Relaxed structures from a DFT study of HBr adsorbed on bare TiN(111), ending in Ti

They can include metastable forms and reference structures, such as a clean host or a free molecule. Learned potentials proposed many of the starting structures, and made any amorphous part.

A slab (BrHN36O12Ti48, net moment 7 μB), relaxed in r2SCAN+rVV10 with the first 48 atoms held:
98
Lattice="10.3475 0 0 -5.1737 8.9612 0 0 0 25" pbc="T T F"
O 1.725 0 5
O 6.898 0 5
O -0.862 1.494 5
O 4.311 1.494 5
O 1.725 2.987 5
O 6.898 2.987 5
O -0.862 4.481 5
O 4.311 4.481 5
O -3.449 5.974 5
O 1.725 5.974 5
O -0.862 7.468 5
O 4.311 7.468 5
Ti 3.449 0 5.95
Ti 8.623 0 5.95
Ti 0.862 1.494 5.95
Ti 6.036 1.494 5.95
Ti -1.725 2.987 5.95
Ti 3.449 2.987 5.95
Ti 0.862 4.481 5.95
Ti 6.036 4.481 5.95
Ti -1.725 5.974 5.95
Ti 3.449 5.974 5.95
Ti -4.311 7.468 5.95
Ti 0.862 7.468 5.95
N 0 0 7.17
N 5.174 0 7.17
N 2.587 1.494 7.17
N 7.761 1.494 7.17
N 0 2.987 7.17
N 5.174 2.987 7.17
N -2.587 4.481 7.17
N 2.587 4.481 7.17
N 0 5.974 7.17
N 5.174 5.974 7.17
N -2.587 7.468 7.17
N 2.587 7.468 7.17
Ti 1.725 0 8.389
Ti 6.898 0 8.389
Ti -0.862 1.494 8.389
Ti 4.311 1.494 8.389
Ti 1.725 2.987 8.389
Ti 6.898 2.987 8.389
Ti -0.862 4.481 8.389
Ti 4.311 4.481 8.389
Ti -3.449 5.974 8.389
Ti 1.725 5.974 8.389
Ti -0.862 7.468 8.389
Ti 4.311 7.468 8.389
N 3.451 0.005 9.627
N 8.628 0.006 9.633
N 0.864 1.497 9.633
N 6.041 1.498 9.629
N -1.722 2.992 9.628
N 3.452 2.99 9.629
N 0.864 4.485 9.628
N 6.037 4.485 9.629
N -1.722 5.981 9.628
N 3.452 5.977 9.626
N -4.31 7.474 9.633
N 0.867 7.472 9.627
Ti -0.002 0.006 10.874
Ti 2.585 1.495 10.873
Ti 7.773 1.493 10.874
Ti 0.001 2.986 10.869
Ti 5.176 2.99 10.866
Ti -2.589 4.487 10.866
Ti 2.591 4.481 10.866
Ti 0.002 5.985 10.87
Ti 5.176 5.981 10.871
Ti -2.588 7.474 10.867
Ti 2.596 7.473 10.86
Ti 0.002 8.959 10.863
N 1.731 0.007 12.109
N 6.89 0.008 12.077
N -0.853 1.512 12.103
N 4.318 1.504 12.08
N 1.735 3.009 12.078
N 6.901 2.997 12.081
N -0.859 4.489 12.079
N 4.321 4.476 12.077
N -3.433 5.967 12.079
N 1.727 5.98 12.077
N -0.867 7.474 12.076
N 4.317 7.477 12.107
Ti 3.494 0.008 13.205
Ti 8.609 0.001 13.215
Ti 0.875 1.523 13.201
Ti 6.044 1.508 13.21
Ti -1.735 3.019 13.21
Ti 3.455 3.003 13.213
Ti 0.867 4.49 13.211
Ti 6.037 4.496 13.212
Ti -1.71 5.992 13.205
Ti 3.437 5.971 13.201
Ti -4.291 7.455 13.203
Ti 0.886 7.485 13.204
H 2.577 7.465 14.184
Br 0.061 0.029 15.181

A slab (BrHN36O12Ti48, net moment 4.7 μB), relaxed in rev-vdW-DF2 with the first 48 atoms held:
98
Lattice="10.362 0 0 -5.181 8.9737 0 0 0 25.035" pbc="T T F"
O 1.727 0 5.007
O 6.908 0 5.007
O -0.863 1.496 5.007
O 4.317 1.496 5.007
O 1.727 2.991 5.007
O 6.908 2.991 5.007
O -0.863 4.487 5.007
O 4.317 4.487 5.007
O -3.454 5.982 5.007
O 1.727 5.982 5.007
O -0.863 7.479 5.007
O 4.317 7.479 5.007
Ti 3.454 0 5.958
Ti 8.635 0 5.958
Ti 0.863 1.496 5.958
Ti 6.045 1.496 5.958
Ti -1.727 2.991 5.958
Ti 3.454 2.991 5.958
Ti 0.863 4.487 5.958
Ti 6.045 4.487 5.958
Ti -1.727 5.982 5.958
Ti 3.454 5.982 5.958
Ti -4.317 7.479 5.958
Ti 0.863 7.479 5.958
N 0 0 7.18
N 5.181 0 7.18
N 2.591 1.496 7.18
N 7.772 1.496 7.18
N 0 2.991 7.18
N 5.181 2.991 7.18
N -2.591 4.487 7.18
N 2.591 4.487 7.18
N 0 5.982 7.18
N 5.181 5.982 7.18
N -2.591 7.479 7.18
N 2.591 7.479 7.18
Ti 1.727 0 8.401
Ti 6.908 0 8.401
Ti -0.863 1.496 8.401
Ti 4.317 1.496 8.401
Ti 1.727 2.991 8.401
Ti 6.908 2.991 8.401
Ti -0.863 4.487 8.401
Ti 4.317 4.487 8.401
Ti -3.454 5.982 8.401
Ti 1.727 5.982 8.401
Ti -0.863 7.479 8.401
Ti 4.317 7.479 8.401
N 3.455 0.001 9.638
N 8.63 0.003 9.638
N 0.864 1.498 9.638
N 6.043 1.499 9.642
N -1.725 2.994 9.641
N 3.46 3.001 9.636
N 0.867 4.487 9.642
N 6.046 4.492 9.645
N -1.722 5.98 9.638
N 3.458 5.987 9.645
N -4.317 7.479 9.642
N 0.864 7.481 9.641
Ti 5.178 0.001 10.882
Ti 2.598 1.51 10.866
Ti 7.768 1.494 10.877
Ti 0.002 2.99 10.882
Ti 5.181 2.999 10.884
Ti -2.591 4.488 10.883
Ti 2.597 4.491 10.884
Ti 0 5.978 10.877
Ti 5.183 5.986 10.882
Ti -2.585 7.466 10.873
Ti 2.591 7.479 10.883
Ti 5.167 8.972 10.873
N 1.738 0.019 12.025
N 6.906 0.006 12.109
N -0.859 1.496 12.112
N 4.313 1.496 12.112
N 1.729 2.988 12.112
N 6.92 2.978 12.112
N -0.858 4.488 12.109
N 4.322 4.495 12.133
N -3.449 5.991 12.133
N 1.71 5.986 12.112
N -0.866 7.482 12.112
N 4.322 7.487 12.133
Ti 3.406 0.006 13.228
Ti 8.619 0.027 13.215
Ti 0.892 1.457 13.228
Ti 6.034 1.502 13.216
Ti -1.714 2.993 13.213
Ti 3.45 2.984 13.213
Ti 0.874 4.481 13.216
Ti 6.062 4.489 13.215
Ti -1.696 5.982 13.215
Ti 3.447 5.999 13.215
Ti -4.283 7.538 13.225
Ti 0.858 7.49 13.213
H 1.731 0.005 14.39
Br 5.183 5.982 15.197

A slab (BrHN36O12Ti48, net moment 6.5 μB), relaxed in vdW-DF2 with the first 48 atoms held:
98
Lattice="10.6041 0 0 -5.3021 9.1834 0 0 0 25.62" pbc="T T F"
O 1.768 0 5.124
O 7.069 0 5.124
O -0.883 1.531 5.124
O 4.418 1.531 5.124
O 1.768 3.061 5.124
O 7.069 3.061 5.124
O -0.883 4.592 5.124
O 4.418 4.592 5.124
O -3.535 6.122 5.124
O 1.768 6.122 5.124
O -0.883 7.653 5.124
O 4.418 7.653 5.124
Ti 3.534 0 6.098
Ti 8.837 0 6.098
Ti 0.883 1.531 6.098
Ti 6.186 1.531 6.098
Ti -1.768 3.061 6.098
Ti 3.534 3.061 6.098
Ti 0.883 4.592 6.098
Ti 6.186 4.592 6.098
Ti -1.768 6.122 6.098
Ti 3.534 6.122 6.098
Ti -4.418 7.653 6.098
Ti 0.883 7.653 6.098
N 0 0 7.348
N 5.302 0 7.348
N 2.651 1.531 7.348
N 7.953 1.531 7.348
N 0 3.061 7.348
N 5.302 3.061 7.348
N -2.651 4.592 7.348
N 2.651 4.592 7.348
N 0 6.122 7.348
N 5.302 6.122 7.348
N -2.651 7.653 7.348
N 2.651 7.653 7.348
Ti 1.768 0 8.597
Ti 7.069 0 8.597
Ti -0.883 1.531 8.597
Ti 4.418 1.531 8.597
Ti 1.768 3.061 8.597
Ti 7.069 3.061 8.597
Ti -0.883 4.592 8.597
Ti 4.418 4.592 8.597
Ti -3.535 6.122 8.597
Ti 1.768 6.122 8.597
Ti -0.883 7.653 8.597
Ti 4.418 7.653 8.597
N 3.535 0 9.863
N 8.841 0.002 9.863
N 0.884 1.531 9.863
N 6.186 1.533 9.86
N -1.767 3.065 9.861
N 3.535 3.062 9.862
N 0.885 4.593 9.86
N 6.186 4.596 9.863
N -1.768 6.127 9.863
N 3.538 6.125 9.863
N -4.417 7.655 9.866
N 0.887 7.655 9.861
Ti 5.303 -0.001 11.13
Ti 2.651 1.53 11.13
Ti 7.952 1.535 11.127
Ti -0.001 3.062 11.13
Ti 5.301 3.061 11.128
Ti -2.653 4.593 11.128
Ti 2.651 4.591 11.128
Ti 0.004 6.123 11.127
Ti 5.307 6.131 11.143
Ti -2.657 7.652 11.142
Ti 2.653 7.652 11.128
Ti -5.3 9.178 11.142
N 1.769 0.003 12.401
N 7.07 0.004 12.386
N -0.881 1.534 12.387
N 4.42 1.533 12.387
N 1.769 3.064 12.387
N 7.071 3.062 12.387
N -0.881 4.594 12.386
N 4.42 4.595 12.388
N -3.534 6.127 12.415
N 1.767 6.125 12.387
N -0.882 7.657 12.387
N 4.422 7.656 12.415
Ti 3.544 0.013 13.522
Ti 8.825 0.022 13.517
Ti 0.89 1.545 13.522
Ti 6.19 1.54 13.526
Ti -1.765 3.068 13.524
Ti 3.538 3.067 13.529
Ti 0.889 4.6 13.526
Ti 6.184 4.585 13.517
Ti -1.743 6.124 13.517
Ti 3.53 6.117 13.517
Ti 0.889 7.658 13.524
Ti -4.413 7.662 13.584
Br 5.807 6.993 16.211
H -4.221 7.992 17.207

A slab (BrHN36O12Ti48, net moment 7.8 μB), relaxed in RPBE with the first 48 atoms held:
98
Lattice="10.4686 0 0 -5.2343 9.066 0 0 0 25.2925" pbc="T T F"
O 1.745 0 5.059
O 6.979 0 5.059
O -0.872 1.512 5.059
O 4.361 1.512 5.059
O 1.745 3.022 5.059
O 6.979 3.022 5.059
O -0.872 4.533 5.059
O 4.361 4.533 5.059
O -3.489 6.044 5.059
O 1.745 6.044 5.059
O -0.872 7.555 5.059
O 4.361 7.555 5.059
Ti 3.489 0 6.02
Ti 8.724 0 6.02
Ti 0.872 1.512 6.02
Ti 6.107 1.512 6.02
Ti -1.745 3.022 6.02
Ti 3.489 3.022 6.02
Ti 0.872 4.533 6.02
Ti 6.107 4.533 6.02
Ti -1.745 6.044 6.02
Ti 3.489 6.044 6.02
Ti -4.361 7.555 6.02
Ti 0.872 7.555 6.02
N 0 0 7.254
N 5.234 0 7.254
N 2.617 1.512 7.254
N 7.852 1.512 7.254
N 0 3.022 7.254
N 5.234 3.022 7.254
N -2.617 4.533 7.254
N 2.617 4.533 7.254
N 0 6.044 7.254
N 5.234 6.044 7.254
N -2.617 7.555 7.254
N 2.617 7.555 7.254
Ti 1.745 0 8.487
Ti 6.979 0 8.487
Ti -0.872 1.512 8.487
Ti 4.361 1.512 8.487
Ti 1.745 3.022 8.487
Ti 6.979 3.022 8.487
Ti -0.872 4.533 8.487
Ti 4.361 4.533 8.487
Ti -3.489 6.044 8.487
Ti 1.745 6.044 8.487
Ti -0.872 7.555 8.487
Ti 4.361 7.555 8.487
N 3.49 0.001 9.741
N 8.728 0.003 9.741
N 0.873 1.512 9.741
N 6.108 1.514 9.738
N -1.744 3.026 9.739
N 3.491 3.024 9.74
N 0.874 4.536 9.738
N 6.108 4.538 9.74
N -1.745 6.049 9.741
N 3.493 6.047 9.74
N -4.36 7.558 9.743
N 0.875 7.558 9.739
Ti 5.235 0 10.991
Ti 2.617 1.511 10.992
Ti 7.852 1.515 10.991
Ti 0 3.023 10.991
Ti 5.235 3.022 10.99
Ti -2.618 4.534 10.991
Ti 2.617 4.534 10.99
Ti 0.003 6.046 10.991
Ti 5.239 6.051 11.003
Ti -2.623 7.556 11.003
Ti 2.619 7.555 10.991
Ti -5.231 9.062 11.003
N 1.746 0.002 12.247
N 6.981 0.005 12.23
N -0.869 1.515 12.232
N 4.365 1.516 12.23
N 1.747 3.027 12.23
N 6.982 3.026 12.231
N -0.869 4.537 12.229
N 4.364 4.537 12.231
N 1.747 6.048 12.231
N -0.87 7.56 12.232
N -3.488 6.051 12.251
N 4.367 7.56 12.251
Ti 3.501 0.016 13.346
Ti 8.717 0.018 13.345
Ti 0.881 1.529 13.346
Ti 6.113 1.521 13.35
Ti -1.74 3.031 13.349
Ti 0.878 4.543 13.35
Ti 6.107 4.534 13.344
Ti -1.726 6.047 13.345
Ti 3.49 6.045 13.344
Ti 0.878 7.563 13.349
Ti 3.494 3.03 13.351
Ti -4.359 7.561 13.405
Br 5.837 7.084 16.116
H -4.025 8.136 16.975

A slab (BrHN36O12Ti48, net moment 4.5 μB), relaxed in rev-vdW-DF2 with the first 48 atoms held:
98
Lattice="10.362 0 0 -5.181 8.9737 0 0 0 25.035" pbc="T T F"
O 1.727 0 5.007
O 6.908 0 5.007
O -0.863 1.496 5.007
O 4.317 1.496 5.007
O 1.727 2.991 5.007
O 6.908 2.991 5.007
O -0.863 4.487 5.007
O 4.317 4.487 5.007
O -3.454 5.982 5.007
O 1.727 5.982 5.007
O -0.863 7.479 5.007
O 4.317 7.479 5.007
Ti 3.454 0 5.958
Ti 8.635 0 5.958
Ti 0.863 1.496 5.958
Ti 6.045 1.496 5.958
Ti -1.727 2.991 5.958
Ti 3.454 2.991 5.958
Ti 0.863 4.487 5.958
Ti 6.045 4.487 5.958
Ti -1.727 5.982 5.958
Ti 3.454 5.982 5.958
Ti -4.317 7.479 5.958
Ti 0.863 7.479 5.958
N 0 0 7.18
N 5.181 0 7.18
N 2.591 1.496 7.18
N 7.772 1.496 7.18
N 0 2.991 7.18
N 5.181 2.991 7.18
N -2.591 4.487 7.18
N 2.591 4.487 7.18
N 0 5.982 7.18
N 5.181 5.982 7.18
N -2.591 7.479 7.18
N 2.591 7.479 7.18
Ti 1.727 0 8.401
Ti 6.908 0 8.401
Ti -0.863 1.496 8.401
Ti 4.317 1.496 8.401
Ti 1.727 2.991 8.401
Ti 6.908 2.991 8.401
Ti -0.863 4.487 8.401
Ti 4.317 4.487 8.401
Ti -3.454 5.982 8.401
Ti 1.727 5.982 8.401
Ti -0.863 7.479 8.401
Ti 4.317 7.479 8.401
N 3.454 0.004 9.639
N 8.64 0.005 9.644
N 0.864 1.498 9.644
N 6.048 1.498 9.64
N -1.725 2.994 9.639
N 3.456 2.993 9.64
N 0.865 4.491 9.639
N 6.046 4.49 9.64
N -1.725 5.987 9.64
N 3.457 5.986 9.637
N -4.317 7.484 9.643
N 0.866 7.482 9.639
Ti -0.002 0.004 10.883
Ti 2.589 1.496 10.884
Ti 7.78 1.496 10.885
Ti 0.001 2.992 10.881
Ti 5.183 2.992 10.878
Ti -2.591 4.488 10.877
Ti 2.596 4.49 10.877
Ti 0 5.991 10.881
Ti 5.181 5.986 10.882
Ti -2.592 7.482 10.879
Ti 2.597 7.482 10.871
Ti -0.002 8.971 10.876
N 1.731 0.005 12.132
N 6.895 0.011 12.103
N -0.858 1.511 12.123
N 4.32 1.502 12.107
N 1.739 3.012 12.102
N 6.91 2.998 12.108
N -0.861 4.492 12.106
N 4.325 4.481 12.105
N -3.439 5.971 12.105
N 1.727 5.984 12.102
N -0.871 7.484 12.106
N 4.325 7.485 12.126
Ti 3.489 0.006 13.215
Ti 0.869 1.521 13.212
Ti 6.046 1.513 13.214
Ti -1.735 3.016 13.218
Ti 3.458 3.003 13.215
Ti 0.864 4.488 13.214
Ti 6.043 4.498 13.215
Ti -1.715 5.996 13.212
Ti 3.439 5.988 13.21
Ti -4.299 7.467 13.213
Ti 0.891 7.489 13.21
Ti 3.441 8.963 13.227
H 2.576 7.471 14.215
Br 0.072 0.03 15.197

A slab (BrHN36O12Ti48, net moment 4 μB), relaxed in vdW-DF2 with the first 48 atoms held:
98
Lattice="10.6041 0 0 -5.3021 9.1834 0 0 0 25.62" pbc="T T F"
O 1.768 0 5.124
O 7.069 0 5.124
O -0.883 1.531 5.124
O 4.418 1.531 5.124
O 1.768 3.061 5.124
O 7.069 3.061 5.124
O -0.883 4.592 5.124
O 4.418 4.592 5.124
O -3.535 6.122 5.124
O 1.768 6.122 5.124
O -0.883 7.653 5.124
O 4.418 7.653 5.124
Ti 3.534 0 6.098
Ti 8.837 0 6.098
Ti 0.883 1.531 6.098
Ti 6.186 1.531 6.098
Ti -1.768 3.061 6.098
Ti 3.534 3.061 6.098
Ti 0.883 4.592 6.098
Ti 6.186 4.592 6.098
Ti -1.768 6.122 6.098
Ti 3.534 6.122 6.098
Ti -4.418 7.653 6.098
Ti 0.883 7.653 6.098
N 0 0 7.348
N 5.302 0 7.348
N 2.651 1.531 7.348
N 7.953 1.531 7.348
N 0 3.061 7.348
N 5.302 3.061 7.348
N -2.651 4.592 7.348
N 2.651 4.592 7.348
N 0 6.122 7.348
N 5.302 6.122 7.348
N -2.651 7.653 7.348
N 2.651 7.653 7.348
Ti 1.768 0 8.597
Ti 7.069 0 8.597
Ti -0.883 1.531 8.597
Ti 4.418 1.531 8.597
Ti 1.768 3.061 8.597
Ti 7.069 3.061 8.597
Ti -0.883 4.592 8.597
Ti 4.418 4.592 8.597
Ti -3.535 6.122 8.597
Ti 1.768 6.122 8.597
Ti -0.883 7.653 8.597
Ti 4.418 7.653 8.597
N 3.535 0.003 9.86
N 8.842 0.003 9.868
N 0.883 1.53 9.868
N 6.19 1.533 9.861
N -1.766 3.063 9.861
N 3.535 3.062 9.861
N 0.884 4.593 9.86
N 6.186 4.595 9.861
N -1.767 6.126 9.86
N 3.536 6.124 9.859
N -4.419 7.659 9.867
N 0.887 7.655 9.86
Ti -0.003 0.003 11.147
Ti 2.648 1.527 11.135
Ti 7.963 1.528 11.138
Ti -0.002 3.057 11.131
Ti 5.302 3.062 11.128
Ti 2.654 4.591 11.128
Ti 7.95 4.595 11.128
Ti 0 6.129 11.131
Ti 5.299 6.126 11.133
Ti -2.654 7.657 11.13
Ti 2.658 7.655 11.121
Ti 0.002 9.18 11.127
N 1.769 0.004 12.426
N 7.052 0.008 12.382
N -0.877 1.542 12.417
N 4.42 1.535 12.385
N 1.779 3.08 12.379
N 7.07 3.068 12.387
N -0.884 4.595 12.384
N 4.424 4.584 12.384
N -3.52 6.106 12.383
N 1.766 6.12 12.382
N -0.891 7.656 12.383
N 4.427 7.66 12.42
Ti 3.577 0.003 13.518
Ti 0.899 1.571 13.526
Ti 6.184 1.55 13.521
Ti -1.78 3.088 13.522
Ti 3.539 3.072 13.523
Ti 0.879 4.588 13.52
Ti 6.179 4.601 13.522
Ti -1.754 6.135 13.52
Ti 3.517 6.118 13.516
Ti -4.389 7.62 13.524
Ti 0.904 7.658 13.52
Ti 3.498 9.177 13.538
H 2.63 7.636 14.505
Br 0.077 0.027 15.562

A slab (BrHN36O12Ti48, net moment 5.6 μB), relaxed in RPBE with the first 48 atoms held:
98
Lattice="10.4686 0 0 -5.2343 9.066 0 0 0 25.2925" pbc="T T F"
O 1.745 0 5.059
O 6.979 0 5.059
O -0.872 1.512 5.059
O 4.361 1.512 5.059
O 1.745 3.022 5.059
O 6.979 3.022 5.059
O -0.872 4.533 5.059
O 4.361 4.533 5.059
O -3.489 6.044 5.059
O 1.745 6.044 5.059
O -0.872 7.555 5.059
O 4.361 7.555 5.059
Ti 3.489 0 6.02
Ti 8.724 0 6.02
Ti 0.872 1.512 6.02
Ti 6.107 1.512 6.02
Ti -1.745 3.022 6.02
Ti 3.489 3.022 6.02
Ti 0.872 4.533 6.02
Ti 6.107 4.533 6.02
Ti -1.745 6.044 6.02
Ti 3.489 6.044 6.02
Ti -4.361 7.555 6.02
Ti 0.872 7.555 6.02
N 0 0 7.254
N 5.234 0 7.254
N 2.617 1.512 7.254
N 7.852 1.512 7.254
N 0 3.022 7.254
N 5.234 3.022 7.254
N -2.617 4.533 7.254
N 2.617 4.533 7.254
N 0 6.044 7.254
N 5.234 6.044 7.254
N -2.617 7.555 7.254
N 2.617 7.555 7.254
Ti 1.745 0 8.487
Ti 6.979 0 8.487
Ti -0.872 1.512 8.487
Ti 4.361 1.512 8.487
Ti 1.745 3.022 8.487
Ti 6.979 3.022 8.487
Ti -0.872 4.533 8.487
Ti 4.361 4.533 8.487
Ti -3.489 6.044 8.487
Ti 1.745 6.044 8.487
Ti -0.872 7.555 8.487
Ti 4.361 7.555 8.487
N 3.49 0.004 9.738
N 8.728 0.005 9.743
N 0.873 1.513 9.744
N 6.111 1.514 9.74
N -1.743 3.025 9.739
N 3.491 3.024 9.739
N 0.873 4.537 9.739
N 6.108 4.536 9.739
N -1.743 6.048 9.739
N 3.492 6.046 9.736
N -4.362 7.56 9.743
N 0.875 7.558 9.738
Ti 10.465 0.004 10.998
Ti 2.615 1.51 10.998
Ti 7.861 1.51 11
Ti 0 3.021 10.995
Ti 5.235 3.023 10.992
Ti -2.619 4.536 10.991
Ti 2.621 4.533 10.991
Ti 5.234 6.048 10.997
Ti 0 6.052 10.995
Ti -2.619 7.559 10.993
Ti 2.624 7.559 10.984
Ti 0 9.063 10.989
N 6.968 0.01 12.226
N 4.365 1.518 12.23
N 1.754 3.04 12.227
N 6.98 3.03 12.232
N -0.871 4.538 12.23
N 4.368 4.527 12.228
N -3.476 6.034 12.23
N 1.745 6.044 12.224
N -0.879 7.56 12.227
N 1.749 0.005 12.259
N -0.867 1.525 12.252
N 4.37 7.561 12.253
Ti 3.529 0.005 13.346
Ti 0.879 1.535 13.346
Ti 6.109 1.529 13.348
Ti 3.494 3.035 13.349
Ti 0.872 4.535 13.348
Ti 6.103 4.545 13.35
Ti 3.471 6.047 13.341
Ti -1.732 6.059 13.346
Ti -4.343 7.544 13.347
Ti 0.902 7.565 13.342
Ti -1.755 3.049 13.35
Ti 3.474 9.053 13.36
H 2.599 7.547 14.356
Br 0.068 0.033 15.376
